Relaxed crystal structures

SiOCl2 (P-1), relaxed in r2SCAN+rVV10:
{"group": "P-1", "cell": {"a": 5.907, "b": 8.031, "c": 8.077, "alpha": 77.88, "beta": 81.7, "gamma": 72.67}, "sites": [["Si", "2i", 0.0241, 0.3234, 0.253], ["Si", "2i", 0.1151, 0.6859, 0.1136], ["O", "2i", 0.0431, 0.6891, 0.9289], ["O", "2i", 0.1077, 0.5007, 0.2355], ["Cl", "2i", 0.1185, 0.1132, 0.7852], ["Cl", "2i", 0.2649, 0.6664, 0.5779], ["Cl", "2i", 0.2922, 0.111, 0.3325], ["Cl", "2i", 0.4471, 0.7148, 0.0946]]}
